Relaxed structures: Nb2C

In Nb2C, one Nb atom in 18 was replaced by Ti, Zr or Hf. All runs used one cell of 27 atoms, in which the atoms and the lattice relaxed.

Nb2C (P-31m), relaxed in r2SCAN+rVV10:
{"group": "P-31m", "cell": {"a": 5.421, "c": 4.939}, "sites": [["C", "1a", 0, 0, 0], ["C", "2d", "1/3", "2/3", 0.5], ["Nb", "6k", 0, 0.3376, 0.7512]]}

Nb2C (P-31m), relaxed in HSEsol+SOC:
{"group": "P-31m", "cell": {"a": 5.373, "c": 4.896}, "sites": [["C", "1a", 0, 0, 0], ["C", "2d", "1/3", "2/3", 0.5], ["Nb", "6k", 0, 0.3381, 0.2489]]}

Ti substituting for Nb in Nb2C (P-31m), 1 in 18, relaxed in r2SCAN:
27
Lattice="-2.7153 4.7019 4.9514 -2.7153 -4.7019 4.9514 5.4052 0 4.9374" pbc="T T T"
C 0.018 0 0.019
Nb -1.794 -3.124 3.729
Nb 0.917 -1.586 3.713
Nb -1.827 0 3.711
Nb 3.581 0 3.693
Nb 0.917 1.586 3.713
Nb -1.794 3.124 3.729
C -0.007 0 4.949
Nb -0.923 -1.592 6.176
Nb 1.818 0 6.179
Nb -0.923 1.592 6.176
C -0.026 -3.145 7.407
C -2.721 -1.571 7.421
C 2.695 -1.575 7.416
C -2.721 1.571 7.421
C 2.695 1.575 7.416
C -0.026 3.145 7.407
Nb -1.829 0 8.638
Nb 0.9 -1.586 8.662
Nb 0.9 1.586 8.662
C -0.026 0 9.898
Nb 1.779 -3.119 11.12
Nb -0.946 -1.585 11.133
Nb 1.804 0 11.123
Nb -0.946 1.585 11.133
Nb 1.779 3.119 11.12
Ti -3.623 0 11.158

Ti substituting for Nb in Nb2C (P-31m), 1 in 18, relaxed in PBEsol:
27
Lattice="-2.6944 4.6617 4.9241 -2.6944 -4.6617 4.9241 5.3646 0 4.9108" pbc="T T T"
C 0.019 0 0.02
Nb -1.783 -3.1 3.703
Nb 0.908 -1.569 3.689
Nb -1.809 0 3.687
Nb 3.56 0 3.672
Nb 0.908 1.569 3.689
Nb -1.783 3.1 3.703
C -0.007 0 4.921
Nb -0.914 -1.574 6.147
Nb 1.801 0 6.149
Nb -0.914 1.574 6.147
C -0.025 -3.121 7.366
C -2.7 -1.557 7.381
C 2.675 -1.562 7.375
C -2.7 1.557 7.381
C 2.675 1.562 7.375
C -0.025 3.121 7.366
Nb 0.89 -1.569 8.608
Nb -1.812 0 8.59
Nb 0.89 1.569 8.608
C -0.023 0 9.842
Nb 1.767 -3.096 11.064
Nb -0.935 -1.566 11.076
Ti -3.597 0 11.1
Nb 1.788 0 11.066
Nb -0.935 1.566 11.076
Nb 1.767 3.096 11.064

Ti substituting for Nb in Nb2C (P-31m), 1 in 18, relaxed in r2SCAN+rVV10:
27
Lattice="-2.7109 4.6933 4.9422 -2.7109 -4.6933 4.9422 5.3953 0 4.9276" pbc="T T T"
C 0.019 0 0.019
Nb -1.791 -3.118 3.723
Nb 0.915 -1.583 3.707
Nb -1.825 0 3.706
Nb 3.575 0 3.687
Nb 0.915 1.583 3.707
Nb -1.791 3.118 3.723
C -0.007 0 4.939
Nb -0.923 -1.589 6.164
Nb 1.815 0 6.166
Nb -0.923 1.589 6.164
C -0.027 -3.14 7.392
C -2.717 -1.568 7.408
C 2.689 -1.573 7.402
C -2.717 1.568 7.408
C 2.689 1.573 7.402
C -0.027 3.14 7.392
Nb 0.897 -1.583 8.646
Nb -1.826 0 8.623
Nb 0.897 1.583 8.646
C -0.026 0 9.879
Nb 1.775 -3.113 11.098
Nb -0.946 -1.582 11.111
Ti -3.617 0 11.136
Nb 1.8 0 11.1
Nb -0.946 1.582 11.111
Nb 1.775 3.113 11.098

Ti substituting for Nb in Nb2C (P-31m), 1 in 18, relaxed in HSE06:
27
Lattice="-2.6994 4.6764 4.9238 -2.6994 -4.6764 4.9238 5.3736 0 4.91" pbc="T T T"
C 0.018 0 0.018
Nb -1.781 -3.104 3.708
Nb 0.913 -1.58 3.693
Nb -1.819 0 3.69
Nb 3.557 0 3.672
Nb 0.913 1.58 3.693
Nb -1.781 3.104 3.708
C -0.007 0 4.922
Nb -0.919 -1.585 6.142
Nb 1.812 0 6.144
Nb -0.919 1.585 6.142
C -0.025 -3.129 7.365
C -2.706 -1.562 7.38
C 2.679 -1.567 7.375
C -2.706 1.562 7.38
C 2.679 1.567 7.375
C -0.025 3.129 7.365
Nb 0.895 -1.579 8.613
Nb -1.821 0 8.589
Nb 0.895 1.579 8.613
C -0.026 0 9.843
Nb 1.768 -3.099 11.057
Nb -0.941 -1.58 11.072
Ti -3.603 0 11.098
Nb 1.797 0 11.061
Nb -0.941 1.58 11.072
Nb 1.768 3.099 11.057

Ti substituting for Nb in Nb2C (P-31m), 1 in 18, relaxed in HSEsol+SOC:
27
Lattice="-2.6859 4.6515 4.9005 -2.6859 -4.6515 4.9005 5.3455 0 4.8861" pbc="T T T"
C 0.02 0 0.02
Nb -1.773 -3.088 3.691
Nb 0.907 -1.57 3.675
Nb -1.81 0 3.673
Nb 3.541 0 3.655
Nb 0.907 1.57 3.675
Nb -1.773 3.088 3.691
C -0.007 0 4.898
Nb -0.915 -1.576 6.112
Nb 1.801 0 6.115
Nb -0.915 1.576 6.112
C -0.026 -3.114 7.329
C -2.692 -1.554 7.345
C 2.665 -1.559 7.339
C -2.692 1.554 7.345
C 2.665 1.559 7.339
C -0.026 3.114 7.329
Nb -1.812 0 8.55
Nb 0.889 -1.571 8.571
Nb 0.889 1.571 8.571
C -0.026 0 9.795
Nb 1.758 -3.084 11.005
Nb -0.937 -1.57 11.018
Ti -3.585 0 11.046
Nb 1.786 0 11.008
Nb -0.937 1.57 11.018
Nb 1.758 3.084 11.005

Zr substituting for Nb in Nb2C (P-31m), 1 in 18, relaxed in r2SCAN:
27
Lattice="-2.703 4.7203 4.9608 -2.703 -4.7203 4.9608 5.461 0 4.9909" pbc="T T T"
Nb -1.802 -3.13 3.708
Nb -1.794 0 3.709
Nb 3.596 0 3.739
Nb -1.802 3.13 3.708
Nb 0.936 -1.616 3.755
Nb 0.936 1.616 3.755
C 0.03 0 4.972
C 5.402 0 4.951
Nb -0.891 -1.577 6.215
Nb 1.863 0 6.223
Nb -0.891 1.577 6.215
C -2.702 -1.574 7.439
C -2.702 1.574 7.439
C 0.039 -3.104 7.488
C 2.753 -1.567 7.469
C 2.753 1.567 7.469
C 0.039 3.104 7.488
Nb -1.774 0 8.647
Nb 0.965 -1.579 8.719
Nb 0.965 1.579 8.719
C 0.023 0 9.954
Nb 1.84 -3.118 11.175
Nb -0.869 -1.599 11.194
Zr -3.588 0 11.152
Nb 1.879 0 11.183
Nb -0.869 1.599 11.194
Nb 1.84 3.118 11.175

Zr substituting for Nb in Nb2C (P-31m), 1 in 18, relaxed in PBEsol:
27
Lattice="-2.6813 4.679 4.9328 -2.6813 -4.679 4.9328 5.4201 0 4.9643" pbc="T T T"
Nb -1.793 -3.106 3.681
Nb 0.926 -1.598 3.728
Nb -1.776 0 3.686
Nb 3.571 0 3.717
Nb 0.926 1.598 3.728
Nb -1.793 3.106 3.681
C 0.031 0 4.943
C 5.364 0 4.926
Nb -0.879 -1.559 6.185
Nb 1.845 0 6.193
Nb -0.879 1.559 6.185
C 0.039 -3.08 7.445
C -2.679 -1.56 7.398
C 2.734 -1.552 7.428
C -2.679 1.56 7.398
C 2.734 1.552 7.428
C 0.039 3.08 7.445
Nb -1.756 0 8.6
Nb 0.956 -1.56 8.666
Nb 0.956 1.56 8.666
C 0.026 0 9.9
Nb 1.83 -3.095 11.119
Nb -0.857 -1.582 11.137
Zr -3.556 0 11.089
Nb 1.864 0 11.125
Nb -0.857 1.582 11.137
Nb 1.83 3.095 11.119

Zr substituting for Nb in Nb2C (P-31m), 1 in 18, relaxed in r2SCAN+rVV10:
27
Lattice="-2.6983 4.7113 4.9513 -2.6983 -4.7113 4.9513 5.4516 0 4.9814" pbc="T T T"
Nb -1.799 -3.123 3.702
Nb 0.934 -1.613 3.748
Nb -1.791 0 3.703
Nb 3.589 0 3.733
Nb 0.934 1.613 3.748
Nb -1.799 3.123 3.702
C 5.393 0 4.942
C 0.03 0 4.962
Nb -0.89 -1.574 6.202
Nb 1.86 0 6.21
Nb -0.89 1.574 6.202
C -2.697 -1.571 7.425
C -2.697 1.571 7.425
C 0.039 -3.098 7.473
C 2.749 -1.564 7.454
C 2.749 1.564 7.454
C 0.039 3.098 7.473
Nb -1.771 0 8.631
Nb 0.963 -1.576 8.704
Nb 0.963 1.576 8.704
C 0.023 0 9.935
Zr -3.581 0 11.13
Nb 1.837 -3.112 11.153
Nb -0.867 -1.596 11.171
Nb 1.876 0 11.161
Nb -0.867 1.596 11.171
Nb 1.837 3.112 11.153

Zr substituting for Nb in Nb2C (P-31m), 1 in 18, relaxed in HSE06:
27
Lattice="-2.6862 4.6955 4.9335 -2.6862 -4.6955 4.9335 5.4285 0 4.9642" pbc="T T T"
Nb -1.789 -3.111 3.688
Nb 0.932 -1.611 3.735
Nb -1.784 0 3.686
Nb 3.57 0 3.721
Nb 0.932 1.611 3.735
Nb -1.789 3.111 3.688
C 0.03 0 4.946
C 5.369 0 4.924
Nb -0.887 -1.572 6.179
Nb 1.857 0 6.189
Nb -0.887 1.572 6.179
C 0.04 -3.088 7.448
C -2.684 -1.565 7.397
C 2.737 -1.559 7.428
C -2.684 1.565 7.397
C 2.737 1.559 7.428
C 0.04 3.088 7.448
Nb -1.764 0 8.595
Nb 0.962 -1.572 8.673
Nb 0.962 1.572 8.673
C 0.021 0 9.901
Nb 1.83 -3.099 11.114
Nb -0.864 -1.595 11.134
Zr -3.567 0 11.093
Nb 1.872 0 11.123
Nb -0.864 1.595 11.134
Nb 1.83 3.099 11.114

Zr substituting for Nb in Nb2C (P-31m), 1 in 18, relaxed in HSEsol+SOC:
27
Lattice="-2.6724 4.6705 4.9099 -2.6724 -4.6705 4.9099 5.4009 0 4.9407" pbc="T T T"
Nb -1.781 -3.095 3.67
Nb 0.927 -1.601 3.717
Nb -1.775 0 3.669
Nb 3.552 0 3.703
Nb 0.927 1.601 3.717
Nb -1.781 3.095 3.67
C 0.031 0 4.922
C 5.342 0 4.901
Nb -0.881 -1.563 6.15
Nb -0.881 1.563 6.15
Nb 1.846 0 6.16
C 0.04 -3.072 7.412
C -2.67 -1.557 7.362
C 2.723 -1.551 7.393
C -2.67 1.557 7.362
C 2.723 1.551 7.393
C 0.04 3.072 7.412
Nb 0.956 -1.563 8.632
Nb -1.754 0 8.555
Nb 0.956 1.563 8.632
C 0.022 0 9.853
Zr -3.547 0 11.04
Nb 1.821 -3.083 11.061
Nb -0.859 -1.585 11.081
Nb 1.863 0 11.07
Nb -0.859 1.585 11.081
Nb 1.821 3.083 11.061

Hf substituting for Nb in Nb2C (P-31m), 1 in 18, relaxed in r2SCAN:
27
Lattice="-2.7066 4.7167 4.9588 -2.7066 -4.7167 4.9588 5.4496 0 4.9787" pbc="T T T"
Nb -1.801 -3.127 3.714
Nb 0.932 -1.608 3.744
Nb -1.803 0 3.71
Nb 3.595 0 3.73
Nb 0.932 1.608 3.744
Nb -1.801 3.127 3.714
C 0.022 0 4.968
C 5.403 0 4.951
Nb -0.9 -1.58 6.206
Nb 1.855 0 6.213
Nb -0.9 1.58 6.206
C -2.707 -1.572 7.437
C -2.707 1.572 7.437
C 0.026 -3.114 7.469
C 2.74 -1.569 7.457
C 2.74 1.569 7.457
C 0.026 3.114 7.469
Nb -1.79 0 8.649
Nb 0.95 -1.581 8.705
Nb 0.95 1.581 8.705
C 0.015 0 9.94
Nb 1.827 -3.116 11.163
Nb -0.886 -1.595 11.18
Hf -3.6 0 11.15
Nb 1.863 0 11.169
Nb -0.886 1.595 11.18
Nb 1.827 3.116 11.163

Hf substituting for Nb in Nb2C (P-31m), 1 in 18, relaxed in PBEsol:
27
Lattice="-2.6846 4.6762 4.9309 -2.6846 -4.6762 4.9309 5.4103 0 4.9534" pbc="T T T"
Nb -1.791 -3.104 3.687
Nb 0.923 -1.592 3.719
Nb -1.783 0 3.686
Nb 3.571 0 3.709
Nb 0.923 1.592 3.719
Nb -1.791 3.104 3.687
C 0.024 0 4.939
C 5.365 0 4.927
Nb -0.887 -1.562 6.177
Nb 1.837 0 6.184
Nb -0.887 1.562 6.177
C 0.028 -3.088 7.428
C -2.684 -1.558 7.396
C 2.722 -1.554 7.417
C -2.684 1.558 7.396
C 2.722 1.554 7.417
C 0.028 3.088 7.428
Nb -1.771 0 8.602
Nb 0.943 -1.563 8.653
Nb 0.943 1.563 8.653
C 0.019 0 9.886
Nb 1.818 -3.094 11.108
Nb -0.872 -1.578 11.124
Hf -3.568 0 11.087
Nb 1.849 0 11.112
Nb -0.872 1.578 11.124
Nb 1.818 3.094 11.108

Hf substituting for Nb in Nb2C (P-31m), 1 in 18, relaxed in r2SCAN+rVV10:
27
Lattice="-2.7019 4.7075 4.9491 -2.7019 -4.7075 4.9491 5.44 0 4.9689" pbc="T T T"
Nb -1.798 -3.121 3.708
Nb 0.93 -1.605 3.737
Nb -1.8 0 3.704
Nb 3.589 0 3.724
Nb 0.93 1.605 3.737
Nb -1.798 3.121 3.708
C 5.394 0 4.942
C 0.022 0 4.958
Nb -0.898 -1.578 6.192
Nb 1.851 0 6.2
Nb -0.898 1.578 6.192
C -2.702 -1.569 7.423
C 2.736 -1.566 7.442
C -2.702 1.569 7.423
C 2.736 1.566 7.442
C 0.025 -3.108 7.454
C 0.025 3.108 7.454
Nb -1.787 0 8.634
Nb 0.948 -1.578 8.689
Nb 0.948 1.578 8.689
C 0.015 0 9.92
Nb 1.824 -3.111 11.141
Hf -3.593 0 11.127
Nb 1.86 0 11.146
Nb 1.824 3.111 11.141
Nb -0.884 -1.592 11.157
Nb -0.884 1.592 11.157

Hf substituting for Nb in Nb2C (P-31m), 1 in 18, relaxed in HSE06:
27
Lattice="-2.6889 4.6931 4.9319 -2.6889 -4.6931 4.9319 5.4207 0 4.9554" pbc="T T T"
Nb -1.788 -3.109 3.692
Nb 0.93 -1.604 3.727
Nb -1.79 0 3.687
Nb 3.569 0 3.714
Nb 0.93 1.604 3.727
Nb -1.788 3.109 3.692
C 0.025 0 4.943
C 5.368 0 4.924
Nb -0.893 -1.575 6.172
Nb 1.852 0 6.181
Nb -0.893 1.575 6.172
C 0.031 -3.094 7.434
C -2.688 -1.563 7.396
C 2.728 -1.56 7.42
C -2.688 1.563 7.396
C 2.728 1.56 7.42
C 0.031 3.094 7.434
Nb -1.776 0 8.597
Nb 0.951 -1.574 8.662
Nb 0.951 1.574 8.662
C 0.016 0 9.89
Nb 1.821 -3.098 11.105
Nb -0.876 -1.591 11.124
Hf -3.577 0 11.091
Nb 1.861 0 11.112
Nb -0.876 1.591 11.124
Nb 1.821 3.098 11.105

Hf substituting for Nb in Nb2C (P-31m), 1 in 18, relaxed in HSEsol+SOC:
27
Lattice="-2.6753 4.668 4.908 -2.6753 -4.668 4.908 5.3917 0 4.9305" pbc="T T T"
Nb -1.78 -3.093 3.675
Nb 0.924 -1.595 3.708
Nb -1.782 0 3.67
Nb 3.551 0 3.695
Nb 0.924 1.595 3.708
Nb -1.78 3.093 3.675
C 0.024 0 4.918
C 5.342 0 4.901
Nb -0.888 -1.566 6.142
Nb -0.888 1.566 6.142
Nb 1.84 0 6.151
C 0.029 -3.079 7.397
C -2.675 -1.555 7.36
C 2.713 -1.552 7.383
C -2.675 1.555 7.36
C 2.713 1.552 7.383
C 0.029 3.079 7.397
Nb 0.944 -1.565 8.62
Nb -1.768 0 8.557
Nb 0.944 1.565 8.62
C 0.016 0 9.841
Hf -3.558 0 11.036
Nb 1.811 -3.082 11.051
Nb -0.873 -1.582 11.069
Nb 1.85 0 11.057
Nb -0.873 1.582 11.069
Nb 1.811 3.082 11.051
